Relaxed point defects in Mg2PtO4 (Cm)

Each is one defect in a periodic cell, named by the atoms that it adds and removes. Nearby atoms may have rearranged, and its site needn't be the most stable one. Unless it was free, the lattice is the bulk crystal's, which may come from another functional.

O in place of one Mg atom (Mg23O49Pt12, charge -2), loosely relaxed in r2SCAN:
84
Lattice="10.4294 0 -0.0047 -3.4859 0 9.8558 5.2147 -9.0953 -0.0024" pbc="T T T"
Mg 6.991 -6.202 0.51
Mg 1.774 -2.901 0.515
Mg 6.772 0 0.49
O 5.926 -7.72 1.27
O 11.268 -7.413 1.277
O 8.887 -6.052 1.317
O 11.279 -4.579 1.293
O 6.065 -4.519 1.294
O 3.671 -3.044 1.319
O 6.053 -1.683 1.28
O 0.713 -1.376 1.271
O 3.513 -6.073 1.384
O 8.728 -3.023 1.381
O 8.72 -0.001 1.379
O 3.631 -0.001 1.511
Mg 1.782 -0.001 2.432
Pt 4.301 -7.59 2.51
Pt 9.601 -7.574 2.51
Mg 12.192 -6.02 2.514
Pt 4.377 -4.574 2.486
Pt 9.591 -4.521 2.484
Mg 6.977 -3.077 2.516
Pt 4.386 -1.523 2.512
Pt 9.516 -1.507 2.507
O 7.911 -7.669 3.594
O 5.078 -6.087 3.604
O 10.423 -5.992 3.566
O 2.716 -4.623 3.62
O 7.931 -4.473 3.618
O 5.209 -3.103 3.569
O 10.293 -3.009 3.602
O 2.696 -1.427 3.597
O -0.079 -0.001 3.588
O 5.092 -0.001 3.641
O 13.086 -7.464 3.652
O 7.872 -1.632 3.653
Mg 7.014 -6.071 4.34
Mg 1.8 -3.026 4.342
Mg 7.01 -0.001 4.359
Mg 3.391 -6.043 4.993
Mg 8.606 -3.052 4.991
Mg 3.376 -0.001 4.968
Mg 10.448 -6.041 5.622
Mg 5.233 -3.055 5.624
Mg 0.019 0 5.743
O 9.527 -7.699 6.158
O 4.312 -7.426 6.196
O 1.818 -6.041 6.187
O 4.3 -4.672 6.171
O 9.515 -4.423 6.169
O 7.033 -3.053 6.186
O -0.903 -1.668 6.199
O 4.312 -1.397 6.161
O 1.847 0 6.172
O 6.933 -6.053 6.264
O 1.717 -3.042 6.267
O 6.936 0 6.288
Mg 7.788 -7.611 7.309
Mg 2.569 -7.491 7.284
Mg 2.612 -4.567 7.303
Mg 7.827 -4.527 7.301
Mg 7.784 -1.602 7.283
Mg 2.572 -1.483 7.312
Pt 5.178 0 7.318
Pt 5.221 -6.053 7.36
Pt 0.006 -3.042 7.362
O 3.492 0 8.444
O 3.133 -9.092 8.533
O 3.49 -6.056 8.46
O 8.705 -3.037 8.46
O 11.287 -7.709 8.561
O 6.212 -7.318 8.584
O 8.567 -6.034 8.578
O 6.163 -4.667 8.593
O 0.948 -4.428 8.595
O 3.351 -3.06 8.58
O 0.994 -1.777 8.589
O 6.073 -1.386 8.562
Mg 10.399 -6.05 9.193
Mg 5.184 -3.046 9.195
O 4.283 -9.075 9.36
Pt 7.023 -6.022 9.817
Pt 1.808 -3.075 9.821
Pt 6.857 0 9.808

O in place of one Mg atom (Mg23O49Pt12, charge -4), loosely relaxed in r2SCAN:
84
Lattice="10.4294 0 -0.0047 -3.4859 0 9.8558 5.2147 -9.0953 -0.0024" pbc="T T T"
Pt 10.444 -6.01 0.009
Mg 6.962 -6.127 0.537
Mg 1.737 -2.993 0.518
Mg 6.765 -0.009 0.602
O 3.518 -3.524 0.998
O 6.05 -1.738 1.195
O 14.04 -9.071 1.287
O 6.044 -7.728 1.259
O 11.266 -7.373 1.305
O 8.82 -6.001 1.296
O 11.208 -4.598 1.302
O 6.015 -4.535 1.274
O 0.803 -1.382 1.255
O 3.475 -6.113 1.403
O 8.673 -3.022 1.367
O 8.881 -9.006 1.529
Mg 7.071 -9.086 2.549
Pt 4.381 -7.584 2.499
Pt 4.314 -4.591 2.471
Pt 9.538 -4.484 2.5
Mg 6.932 -3.038 2.506
Pt 4.447 -1.496 2.468
Pt 9.554 -1.484 2.473
Pt 9.623 -7.494 2.576
Mg 12.193 -6.001 2.567
O 5.175 -3.109 3.528
O -0.016 -0.006 3.481
O 13.183 -7.452 3.624
O 10.421 -5.887 3.596
O 7.881 -4.424 3.639
O 10.271 -2.973 3.617
O 7.898 -1.578 3.61
O 2.793 -1.434 3.552
O 7.95 -7.592 3.661
O 5.087 -6.077 3.668
O 2.685 -4.584 3.666
O 10.502 -8.475 4.018
Mg 12.305 -9.031 4.398
Mg 6.988 -6.052 4.394
Mg 1.778 -2.838 4.416
Mg 8.791 -9.087 4.893
Mg 3.412 -6.086 5.019
Mg 8.599 -2.992 5.009
O 1.732 -0.456 5.402
Mg 10.426 -6.154 5.6
Mg 5.184 -3.029 5.566
O 9.461 -4.484 6.147
O 1.804 -6.103 6.183
O 4.283 -4.669 6.184
O 6.982 -3.051 6.172
O 4.276 -1.386 6.249
O 9.405 -7.7 6.34
O 6.899 -6.076 6.328
O 1.679 -3.108 6.326
O -0.968 -1.663 6.341
O 6.871 -0.024 6.325
O 4.273 -7.473 6.352
O 6.737 -9.068 6.784
Mg 2.499 -7.526 7.349
Mg 2.579 -4.604 7.302
Mg 7.776 -4.527 7.298
Mg 7.698 -1.605 7.336
Pt 10.362 -9.093 7.41
Pt 5.171 -6.033 7.402
Pt -0.061 -3.125 7.371
Mg 2.573 -1.559 7.386
Mg -0.305 -0.038 7.371
Mg 7.793 -7.545 7.47
O 3.449 -6.034 8.491
O 0.941 -4.524 8.533
O 8.624 -3.082 8.457
O -1.959 -0.01 8.518
O 11.299 -7.709 8.64
O 6.099 -7.344 8.641
O 8.523 -6.023 8.641
O 6.131 -4.638 8.625
O 3.339 -3.038 8.594
O 0.87 -1.812 8.592
O 6.1 -1.378 8.633
O 3.482 -0.003 8.563
Mg 5.146 -3.023 9.226
Mg 10.355 -6.025 9.272
Pt 1.77 -9.093 9.827
Pt 1.733 -3.145 9.804

O in place of one Mg atom (Mg23O49Pt12, charge +1, atomic moments summing to 0.9 μB), loosely relaxed in r2SCAN:
84
Lattice="10.4294 0 -0.0047 -3.4859 0 9.8558 5.2147 -9.0953 -0.0024" pbc="T T T"
Mg 12.104 -9.093 0.517
Mg 6.908 -6.056 0.539
Mg 1.689 -3.038 0.548
O 6.005 -7.696 1.238
O 0.787 -1.399 1.243
O 11.222 -7.454 1.265
O 8.827 -6.076 1.31
O 11.212 -4.667 1.278
O 5.989 -4.421 1.264
O 3.608 -3.016 1.308
O 6.005 -1.644 1.26
O 8.807 -0.002 1.274
O 3.493 -6.017 1.374
O 8.705 -3.075 1.377
O 3.526 -0.002 1.369
Pt 4.327 -7.575 2.449
Pt 9.54 -1.52 2.45
Pt 9.56 -7.592 2.477
Mg 12.181 -6.056 2.514
Pt 9.542 -4.554 2.486
Pt 4.326 -4.54 2.486
Mg 6.962 -3.043 2.511
Pt 4.345 -1.507 2.479
Mg 1.737 -0.001 2.502
O 5.14 -9.093 3.438
O 7.908 -7.696 3.629
O 13.122 -7.47 3.598
O 5.051 -6.066 3.572
O 10.371 -6.075 3.552
O 2.676 -4.619 3.622
O 7.878 -4.491 3.608
O 5.159 -3.022 3.556
O 10.268 -3.028 3.578
O 7.904 -1.63 3.605
O 2.694 -1.408 3.63
O 5.115 -0.002 3.578
Mg 6.969 -6.097 4.347
Mg 1.766 -3.014 4.347
Mg 12.317 -9.093 4.363
Mg 8.596 -3.082 4.936
Mg 3.513 -0.005 4.9
Mg 3.394 -6.044 4.965
Mg 10.464 -6.095 5.623
Mg 5.257 -3.005 5.627
O 0.488 -0.007 5.857
O 6.943 -9.084 6.222
O 9.464 -7.73 6.186
O 4.316 -7.361 6.244
O 1.843 -6.082 6.198
O 4.333 -4.647 6.199
O 9.54 -4.443 6.197
O 7.079 -3.007 6.204
O 4.257 -1.372 6.188
O 6.931 -6.068 6.291
O 1.703 -3.018 6.303
O -0.93 -1.78 6.261
O 6.888 -0.005 6.295
Mg 2.586 -7.566 7.331
Mg 2.603 -4.607 7.316
Mg 7.81 -4.507 7.321
Mg 7.87 -7.483 7.412
Pt 5.197 -6.043 7.36
Pt -0.027 -3.045 7.352
Mg 2.668 -1.605 7.414
Mg 7.772 -1.522 7.362
Pt 5.164 0.001 7.354
O 8.631 -9.093 8.433
O 3.497 -6.055 8.487
O 8.726 -3.053 8.483
O 11.318 -7.731 8.593
O 6.141 -7.418 8.597
O 8.55 -6.026 8.637
O 6.159 -4.677 8.614
O 0.92 -4.392 8.59
O 3.324 -3.07 8.634
O 0.919 -1.661 8.582
O 6.09 -1.367 8.607
O -1.917 -0.004 8.603
Mg 5.162 -9.081 9.156
Mg 10.415 -6.046 9.207
Mg 5.188 -3.056 9.219
Pt 6.973 -6.053 9.845
Pt 1.745 -3.034 9.838
Pt -3.474 0.001 9.832

O in place of one Mg atom (Mg23O49Pt12, charge -1, atomic moments summing to 0.9 μB), loosely relaxed in r2SCAN:
84
Lattice="10.4294 0 -0.0047 -3.4859 0 9.8558 5.2147 -9.0953 -0.0024" pbc="T T T"
Mg 6.961 -6.104 0.531
Mg 1.747 -2.991 0.533
Mg 6.793 0 0.505
O 6.002 -7.717 1.274
O 11.243 -7.432 1.279
O 8.862 -6.061 1.328
O 11.265 -4.615 1.3
O 6.049 -4.48 1.302
O 3.648 -3.034 1.331
O 6.028 -1.664 1.282
O 0.788 -1.378 1.277
O 8.812 0 1.301
O 3.521 -6.076 1.376
O 8.736 -3.02 1.374
O 3.575 -0.001 1.521
Pt 4.334 -7.58 2.491
Pt 9.581 -7.583 2.519
Mg 12.187 -6.039 2.51
Pt 4.361 -4.574 2.482
Pt 9.576 -4.523 2.479
Mg 6.972 -3.057 2.512
Pt 4.366 -1.512 2.523
Pt 9.548 -1.515 2.489
Mg 1.78 0 2.528
O 7.915 -7.662 3.637
O 13.116 -7.479 3.618
O 5.072 -6.083 3.602
O 10.406 -6.007 3.561
O 2.704 -4.63 3.612
O 7.919 -4.465 3.61
O 5.191 -3.089 3.563
O 10.286 -3.012 3.599
O 7.901 -1.617 3.62
O 2.701 -1.434 3.64
O -0.068 0 3.574
O 5.084 0 3.645
Mg 7.008 -6.058 4.357
Mg 1.793 -3.037 4.36
Mg 7.017 0 4.351
Mg 3.387 -6.037 4.983
Mg 8.602 -3.058 4.981
Mg 3.385 0 5
Mg 10.427 -6.041 5.618
Mg 5.212 -3.054 5.62
Mg 0.021 0 5.755
O 9.536 -7.707 6.198
O 4.296 -7.428 6.194
O 1.803 -6.026 6.167
O 4.288 -4.673 6.178
O 9.503 -4.422 6.175
O 7.018 -3.069 6.164
O -0.919 -1.667 6.196
O 4.321 -1.389 6.201
O 1.845 0.001 6.197
O 6.919 -6.059 6.282
O 1.703 -3.036 6.285
O 6.937 0 6.29
Mg 2.537 -7.467 7.237
Mg 7.753 -1.629 7.235
Mg 7.785 -7.613 7.326
Mg 2.597 -4.565 7.309
Mg 7.812 -4.53 7.307
Mg 2.569 -1.482 7.329
Pt 5.2 -6.053 7.363
Pt -0.015 -3.042 7.366
Pt 5.197 0 7.351
O 3.471 -6.09 8.47
O 8.686 -3.006 8.467
O -2.009 -0.003 8.509
O 3.507 0 8.465
O 11.347 -7.723 8.594
O 6.177 -7.324 8.596
O 8.547 -6.041 8.599
O 6.144 -4.677 8.602
O 0.929 -4.419 8.604
O 3.332 -3.055 8.601
O 0.961 -1.769 8.599
O 6.132 -1.372 8.596
O 4.474 -9.082 8.948
Mg 10.396 -6.06 9.186
Mg 5.181 -3.036 9.189
Pt 6.995 -6.03 9.834
Pt 1.779 -3.065 9.835
Pt 6.946 0 9.838

O in place of one Mg atom (Mg23O49Pt12, charge -5, atomic moments summing to 0.9 μB), loosely relaxed in r2SCAN:
84
Lattice="10.4294 0 -0.0047 -3.4859 0 9.8558 5.2147 -9.0953 -0.0024" pbc="T T T"
Pt 10.455 -6.025 0.023
Mg 1.729 -3.018 0.51
Mg 6.944 -6.143 0.567
Mg 6.794 -0.042 0.575
O 3.502 -3.537 0.979
O 8.739 -0.216 1.109
O 6.026 -7.764 1.221
O 6.025 -1.742 1.186
O 0.776 -1.424 1.215
O 11.278 -7.396 1.309
O 8.823 -6.012 1.3
O 11.221 -4.622 1.311
O 6.006 -4.529 1.283
O 3.5 -6.085 1.44
O 8.651 -3.08 1.354
O 8.853 -8.984 1.511
Pt 4.425 -1.471 2.445
Pt 9.528 -1.515 2.429
Mg 7.034 -9.076 2.533
Pt 4.408 -7.577 2.512
Pt 4.318 -4.558 2.504
Pt 9.551 -4.493 2.507
Mg 6.924 -3.039 2.505
Pt 9.627 -7.497 2.578
Mg 12.227 -6.013 2.595
O -0.035 -0.06 3.439
O 5.171 -3.048 3.532
O 2.773 -1.409 3.531
O 10.439 -5.897 3.606
O 7.902 -4.414 3.641
O 10.275 -2.976 3.629
O 7.887 -1.581 3.596
O 7.941 -7.575 3.652
O 13.207 -7.422 3.672
O 2.677 -4.54 3.684
O 5.136 -5.824 3.834
O 10.505 -8.487 4.018
Mg 12.329 -9.009 4.378
Mg 6.996 -6.019 4.414
Mg 1.766 -2.805 4.42
Mg 8.783 -9.085 4.877
Mg 3.454 -6.057 5.032
Mg 8.613 -2.984 4.996
O 1.732 -0.461 5.398
Mg 10.447 -6.152 5.604
Mg 5.195 -3.041 5.559
O 9.464 -4.49 6.148
O 1.82 -6.094 6.199
O 6.997 -3.055 6.161
O 4.273 -1.39 6.224
O 9.403 -7.692 6.328
O 4.277 -4.631 6.261
O 1.676 -3.108 6.331
O -0.958 -1.659 6.339
O 6.878 -0.02 6.31
O 4.285 -7.46 6.373
O 6.91 -6.074 6.355
O 6.735 -9.067 6.78
Mg 2.574 -4.6 7.324
Mg 7.782 -4.525 7.304
Mg 7.706 -1.597 7.322
Mg 2.506 -7.526 7.356
Pt 5.176 -6.025 7.428
Pt -0.065 -3.126 7.37
Mg 2.573 -1.558 7.377
Mg -0.298 -0.032 7.396
Pt 5.147 -0.004 7.389
Mg 7.799 -7.546 7.469
O 8.62 -3.08 8.449
O 3.265 -9.093 8.51
O 3.453 -6.028 8.519
O 0.929 -4.534 8.531
O 3.47 -0.006 8.526
O 11.287 -7.717 8.627
O 6.109 -7.355 8.644
O 6.146 -4.638 8.647
O 3.328 -3.028 8.601
O 0.863 -1.813 8.589
O 6.097 -1.409 8.574
O 8.539 -6.032 8.659
Mg 5.135 -3.023 9.226
Mg 10.366 -6.033 9.318
Pt 1.715 -3.152 9.808
Pt 6.953 -0.032 9.798

O in place of one Pt atom (Mg24O49Pt11, charge -2, atomic moments summing to 1.8 μB), loosely relaxed in r2SCAN:
84
Lattice="10.4294 0 -0.0047 -3.4859 0 9.8558 5.2147 -9.0953 -0.0024" pbc="T T T"
Mg 6.887 -6.098 0.535
Mg 1.729 -3.027 0.534
Mg 6.991 -0.012 0.529
O 6.194 -7.761 1.139
O 11.205 -4.637 1.247
O 8.85 -0.184 1.174
O 11.261 -7.456 1.263
O 8.855 -6.062 1.3
O 3.422 -5.825 1.289
O 6.021 -4.422 1.257
O 3.628 -2.996 1.285
O 6.024 -1.634 1.263
O 0.811 -1.404 1.26
O 8.764 -9.094 1.397
O 8.718 -3.056 1.358
Mg 12.243 -5.999 2.43
Mg 6.885 -9.004 2.513
Pt 9.578 -7.578 2.478
Pt 4.352 -4.571 2.481
Pt 9.562 -4.527 2.474
Mg 6.979 -3.04 2.508
Pt 4.35 -1.51 2.483
Pt 9.577 -1.515 2.469
O 3.618 -7.744 3.026
O 10.415 -6.05 3.53
O 10.282 -9.093 3.603
O 7.937 -7.64 3.622
O 2.697 -4.624 3.622
O 7.925 -4.451 3.621
O 5.192 -3.01 3.567
O 10.294 -3.05 3.614
O 7.914 -1.611 3.601
O 2.704 -1.398 3.601
O 0.041 -0.215 3.646
O 5.096 -5.857 3.719
O 12.911 -7.483 3.764
Mg 6.968 -6.045 4.328
Mg 1.785 -2.994 4.337
Mg 6.922 -0.147 4.409
Mg 8.597 -9.076 4.98
Mg 3.484 -5.982 4.997
Mg 8.632 -3.02 4.98
Mg 10.498 -6.051 5.618
Mg 5.267 -3.026 5.626
Mg 0.043 -0.01 5.615
O 7.06 -9.076 6.209
O 9.558 -7.69 6.182
O 4.34 -7.43 6.183
O 1.877 -6.045 6.189
O 9.558 -4.413 6.192
O 7.071 -3.014 6.193
O -0.895 -1.642 6.215
O 4.337 -1.37 6.177
O 12.152 -9.091 6.303
O 6.942 -6.051 6.281
O 4.338 -4.627 6.26
O 1.723 -3.008 6.279
Mg 7.83 -7.594 7.306
Mg 2.62 -7.541 7.323
Mg 2.606 -4.558 7.322
Mg 7.828 -4.511 7.302
Mg 2.605 -1.466 7.316
Mg 7.82 -1.535 7.346
Pt 10.425 -9.086 7.358
Pt 5.219 -6.051 7.36
Pt 0 -3.022 7.358
O 8.709 -9.078 8.462
O 3.514 -6.033 8.47
O 8.723 -3.041 8.471
O 3.34 -9.088 8.582
O 11.357 -7.718 8.6
O 6.156 -7.427 8.602
O 8.545 -6.059 8.59
O 6.154 -4.688 8.607
O 0.946 -4.388 8.586
O 3.32 -3.009 8.602
O 0.922 -1.646 8.612
O 6.119 -1.382 8.576
Mg 5.163 -9.067 9.217
Mg 10.418 -6.048 9.218
Mg 5.183 -3.014 9.191
Pt 1.777 -9.084 9.844
Pt 6.993 -6.058 9.828
Pt 1.765 -3.022 9.832

O in place of one Pt atom (Mg24O49Pt11, charge -4), loosely relaxed in r2SCAN:
84
Lattice="10.4294 0 -0.0047 -3.4859 0 9.8558 5.2147 -9.0953 -0.0024" pbc="T T T"
Mg 1.724 -3.063 0.518
Mg 7.023 -0.003 0.532
Mg 6.871 -6.098 0.556
O 6.237 -7.787 1.107
O 11.225 -7.475 1.235
O 6.02 -4.411 1.237
O 3.615 -3.019 1.229
O 6.013 -1.618 1.234
O 0.809 -1.43 1.24
O 8.857 -0.104 1.194
O 8.829 -6.061 1.253
O 3.429 -5.852 1.258
O 11.204 -4.658 1.261
O 8.679 -2.999 1.299
O 3.537 -0.023 1.364
Mg 12.309 -6.098 2.435
Pt 9.503 -4.507 2.423
Mg 6.861 -9.022 2.51
Pt 9.536 -7.579 2.457
Pt 4.353 -4.58 2.472
Mg 6.962 -3.014 2.481
Pt 4.332 -1.528 2.455
Pt 9.561 -1.477 2.459
O 10.196 -5.986 3.503
O 7.906 -7.659 3.61
O 2.702 -4.646 3.624
O 7.882 -4.426 3.579
O 10.27 -3.052 3.57
O 5.192 -3.008 3.553
O 7.896 -1.626 3.593
O 2.699 -1.425 3.58
O 5.021 -0.033 3.569
O 5.163 -5.817 3.747
O 0.105 -0.262 3.657
O 3.041 -7.705 3.89
O 12.003 -7.266 3.949
Mg 6.982 -6.034 4.32
Mg 1.765 -3.015 4.299
Mg 7 -0.059 4.366
Mg 8.65 -3.038 4.948
Mg 3.541 -6.081 4.972
Mg 3.391 -0.002 4.957
Mg 10.693 -6.182 5.487
Mg 5.304 -3.055 5.587
Mg 0.049 -0.015 5.569
O 9.628 -4.473 6.14
O 7.077 -9.089 6.197
O 9.586 -7.709 6.16
O 7.106 -3.055 6.18
O 1.75 -3.017 6.247
O -0.878 -1.668 6.19
O 4.355 -1.399 6.164
O 4.413 -7.454 6.271
O 6.987 -6.07 6.278
O 1.963 -6.032 6.299
O 4.381 -4.627 6.278
O 6.96 -0.037 6.305
Mg 2.667 -7.559 7.335
Mg 7.862 -7.609 7.288
Mg 2.664 -4.556 7.329
Mg 7.887 -4.545 7.275
Pt 0.026 -3.053 7.319
Mg 7.841 -1.564 7.326
Mg 2.619 -1.474 7.296
Pt 5.231 -0.013 7.346
Pt 5.269 -6.046 7.378
O 8.752 -3.075 8.449
O 8.72 -9.089 8.455
O 3.58 -6.026 8.51
O 11.38 -7.734 8.582
O 6.195 -7.445 8.596
O 8.572 -6.079 8.585
O 6.211 -4.653 8.604
O 0.977 -4.402 8.566
O 3.332 -3 8.577
O 0.925 -1.649 8.577
O 6.131 -1.403 8.569
O -1.857 -0.033 8.566
Mg 5.173 -9.069 9.197
Mg 10.447 -6.057 9.205
Mg 5.186 -3.02 9.167
Pt 7.012 -6.06 9.82
Pt 1.767 -3.021 9.809
Pt -3.43 -0.004 9.837

O in place of one Pt atom (Mg24O49Pt11, charge -6), loosely relaxed in r2SCAN:
84
Lattice="10.4294 0 -0.0047 -3.4859 0 9.8558 5.2147 -9.0953 -0.0024" pbc="T T T"
O 1.411 -1.071 0.281
Mg 1.678 -3.033 0.373
Mg 6.841 -6.131 0.524
Mg 6.931 -0.018 0.632
O 3.472 -3.443 0.972
O 11.185 -4.627 1.226
O 5.983 -4.459 1.222
O 5.934 -1.682 1.206
O 11.204 -7.422 1.294
O 3.497 -6.1 1.335
O 8.769 -6.03 1.251
O 8.674 -2.981 1.322
O 13.965 -9.053 1.408
O 8.796 -8.997 1.544
O 6.145 -7.566 1.532
O 1 -1.589 1.683
Pt 4.294 -4.561 2.412
Pt 9.515 -4.486 2.423
Pt 4.374 -7.566 2.472
Mg 12.181 -6.029 2.481
Mg 6.892 -2.997 2.462
Pt 9.54 -1.454 2.456
Mg 6.997 -9 2.612
Pt 9.577 -7.482 2.599
Pt 4.368 -1.471 2.559
O 10.395 -5.892 3.542
O 7.849 -4.426 3.547
O 5.131 -3.087 3.534
O 7.833 -1.562 3.543
O 5.124 -9.081 3.57
O 13.1 -7.433 3.572
O 5.056 -5.996 3.625
O 2.649 -4.584 3.572
O 10.257 -3.02 3.566
O 7.957 -7.576 3.775
O 2.753 -1.311 3.772
O 10.417 -8.438 4.077
Mg 6.929 -6.023 4.342
Mg 1.778 -2.924 4.293
Mg 12.241 -9.013 4.356
Mg 3.381 -6.02 4.928
Mg 8.584 -3.065 4.899
Mg 8.658 -9.01 5.102
Mg 10.482 -6.233 5.585
Mg 5.223 -2.967 5.62
O -0.866 -1.8 6.022
O 4.336 -7.317 6.066
O 1.856 -6.07 6.145
O 9.531 -4.52 6.084
O 7.049 -3.095 6.079
O 4.318 -4.635 6.185
O 1.732 -3.052 6.233
O 4.279 -1.388 6.239
O 6.995 -9.093 6.316
O 6.895 -6.086 6.287
Mg -0.146 -0.011 6.342
O 6.881 -0.026 6.284
O 9.451 -7.628 6.428
Mg 7.791 -4.559 7.231
Pt 5.168 -6.047 7.346
Mg 2.581 -4.596 7.274
Pt -0.027 -3.123 7.251
Mg 2.597 -1.5 7.348
Mg 2.561 -7.607 7.375
Mg 7.763 -7.633 7.423
Mg 7.781 -1.538 7.355
Pt 5.213 -0.011 7.462
O -1.398 -0.012 7.948
O 8.685 -3.153 8.311
O 6.082 -1.552 8.418
O 11.331 -7.65 8.522
O 3.468 -6.042 8.461
O 0.921 -4.482 8.507
O 8.48 -6.063 8.618
O 6.107 -4.687 8.612
O 3.288 -3.037 8.578
O 0.846 -1.739 8.566
O 3.471 -0.028 8.579
O 6.055 -7.432 8.652
Mg 10.374 -6.132 9.132
Mg 5.135 -2.996 9.14
Mg -0.293 -0.185 9.442
Pt 6.922 -6.059 9.837
Pt 1.685 -3.102 9.777

O in place of one Pt atom (Mg24O49Pt11, charge -3, atomic moments summing to 0.9 μB), loosely relaxed in r2SCAN:
84
Lattice="10.4294 0 -0.0047 -3.4859 0 9.8558 5.2147 -9.0953 -0.0024" pbc="T T T"
Mg 6.882 -6.083 0.53
Mg 1.728 -3.003 0.516
Mg 12.243 -9.087 0.563
O 6.242 -7.759 1.11
O 11.215 -7.45 1.208
O 11.216 -4.615 1.232
O 6.026 -4.405 1.236
O 3.621 -2.993 1.247
O 6.023 -1.625 1.25
O 8.869 -0.101 1.225
O 8.852 -6.052 1.282
O 3.443 -5.85 1.271
O 8.708 -3.039 1.342
O 0.813 -1.39 1.252
O 8.749 -9.094 1.385
Mg 12.263 -5.987 2.367
Mg 6.871 -8.99 2.514
Pt 9.569 -7.576 2.465
Pt 4.363 -4.56 2.467
Pt 9.565 -4.52 2.456
Mg 6.979 -3.05 2.494
Pt 4.34 -1.513 2.469
Pt 9.577 -1.498 2.468
O 12.528 -7.697 3.38
O 10.409 -6.036 3.504
O 7.939 -7.642 3.629
O 2.713 -4.667 3.625
O 7.939 -4.457 3.609
O 10.307 -3.051 3.597
O 5.2 -2.997 3.565
O 7.913 -1.66 3.593
O 2.698 -1.415 3.59
O 0.091 -0.232 3.645
O 5.016 -0.016 3.612
O 5.166 -5.829 3.721
O 3.228 -7.884 4.137
Mg 6.977 -6.038 4.326
Mg 1.792 -3.017 4.316
Mg 6.894 -0.234 4.412
Mg 8.589 -9.082 4.973
Mg 3.604 -5.991 4.982
Mg 8.652 -3.026 4.963
Mg 10.542 -6.067 5.585
Mg 5.28 -3.031 5.612
Mg 0.044 -0.007 5.578
O 1.931 -6.056 6.136
O 7.064 -9.074 6.213
O 9.566 -7.684 6.177
O 9.583 -4.425 6.175
O 7.087 -3.005 6.174
O -0.894 -1.638 6.202
O 4.347 -1.372 6.175
O 4.406 -7.434 6.267
O 6.967 -6.043 6.287
O 4.357 -4.608 6.274
O 1.734 -3.006 6.26
O 6.925 0 6.307
Mg 7.839 -7.591 7.305
Mg 2.641 -7.541 7.307
Mg 2.616 -4.561 7.297
Mg 7.846 -4.502 7.289
Pt 0.01 -3.017 7.34
Mg 2.613 -1.459 7.313
Mg 7.824 -1.528 7.34
Pt 10.423 -9.08 7.364
Pt 5.247 -6.023 7.381
O 8.707 -9.069 8.482
O 3.522 -6.015 8.467
O 8.732 -3.033 8.454
O 3.345 -9.092 8.563
O 11.366 -7.703 8.587
O 6.167 -7.413 8.603
O 8.554 -6.045 8.579
O 6.181 -4.63 8.603
O 0.958 -4.389 8.562
O 3.326 -3.001 8.581
O 0.919 -1.634 8.593
O 6.115 -1.373 8.586
Mg 5.163 -9.049 9.205
Mg 10.424 -6.039 9.222
Mg 5.175 -2.997 9.193
Pt 1.783 -9.073 9.839
Pt 6.995 -6.034 9.814
Pt 1.769 -3.013 9.814

Mg in place of one O atom (Mg25O47Pt12, charge +4), loosely relaxed in r2SCAN:
84
Lattice="10.4294 0 -0.0047 -3.4859 0 9.8558 5.2147 -9.0953 -0.0024" pbc="T T T"
Mg 6.928 -6.006 0.521
Mg 1.713 -3.09 0.523
Mg 6.945 0 0.49
O 6.051 -7.682 1.231
O 11.207 -4.731 1.239
O 5.992 -4.365 1.242
O 0.836 -1.413 1.233
O 8.909 0 1.221
O 11.212 -7.499 1.306
O 8.841 -6.085 1.316
O 3.626 -3.011 1.319
O 5.998 -1.597 1.309
O 3.531 -6.057 1.388
O 8.745 -3.039 1.385
O 3.455 0 1.58
Pt 4.386 -7.571 2.43
Pt 9.601 -1.525 2.428
Pt 9.531 -7.562 2.54
Mg 12.212 -6.11 2.541
Pt 4.349 -4.551 2.484
Pt 9.564 -4.545 2.481
Mg 6.997 -2.986 2.543
Pt 4.316 -1.534 2.543
Mg 1.732 -0.001 2.592
O -0.031 0 3.491
O 5.077 -6.071 3.58
O 10.395 -6.053 3.556
O 2.707 -4.672 3.621
O 7.921 -4.424 3.619
O 5.18 -3.043 3.558
O 10.291 -3.025 3.577
O 5.003 0 3.608
O 7.891 -7.669 3.705
O 13.227 -7.614 3.706
O 8.012 -1.482 3.708
O 2.676 -1.427 3.708
Mg 6.754 0 4.278
Mg 7.007 -6.029 4.371
Mg 1.792 -3.067 4.374
Mg 3.526 0 4.918
Mg 3.436 -6.029 4.994
Mg 8.651 -3.069 4.991
Mg -1.326 -0.001 4.963
Mg 10.497 -6.044 5.627
Mg 5.282 -3.052 5.63
O 9.532 -7.739 6.168
O 4.407 -7.6 6.201
O 1.878 -6.052 6.191
O 4.388 -4.705 6.228
O 9.603 -4.391 6.226
O 7.093 -3.044 6.189
O -0.807 -1.496 6.203
O 4.317 -1.357 6.171
O 7.044 -0.001 6.215
O 6.993 -6.187 6.321
O 1.778 -2.91 6.324
Mg -0.026 -0.001 7.215
Mg 2.583 -7.502 7.338
Mg 2.635 -4.592 7.328
Mg 7.85 -4.504 7.326
Mg 7.798 -1.594 7.336
Pt 5.265 -0.001 7.319
Pt 5.246 -6.11 7.36
Pt 0.03 -2.987 7.362
Mg 8.062 -7.408 7.478
Mg 2.846 -1.688 7.48
O 3.511 -0.001 8.368
O 6.156 -7.622 8.533
O 3.536 -6.084 8.465
O 8.75 -3.011 8.462
O 0.941 -1.474 8.534
O 11.389 -7.732 8.579
O 6.156 -4.771 8.587
O 0.941 -4.325 8.59
O 6.174 -1.365 8.581
O -1.745 0 8.565
O 8.602 -5.997 8.703
O 3.387 -3.099 8.705
Mg 10.485 -6.022 9.213
Mg 5.27 -3.074 9.215
Mg -0.061 -0.001 9.594
Pt 6.983 -6.114 9.848
Pt -3.383 0 9.801
Pt 1.769 -2.981 9.851
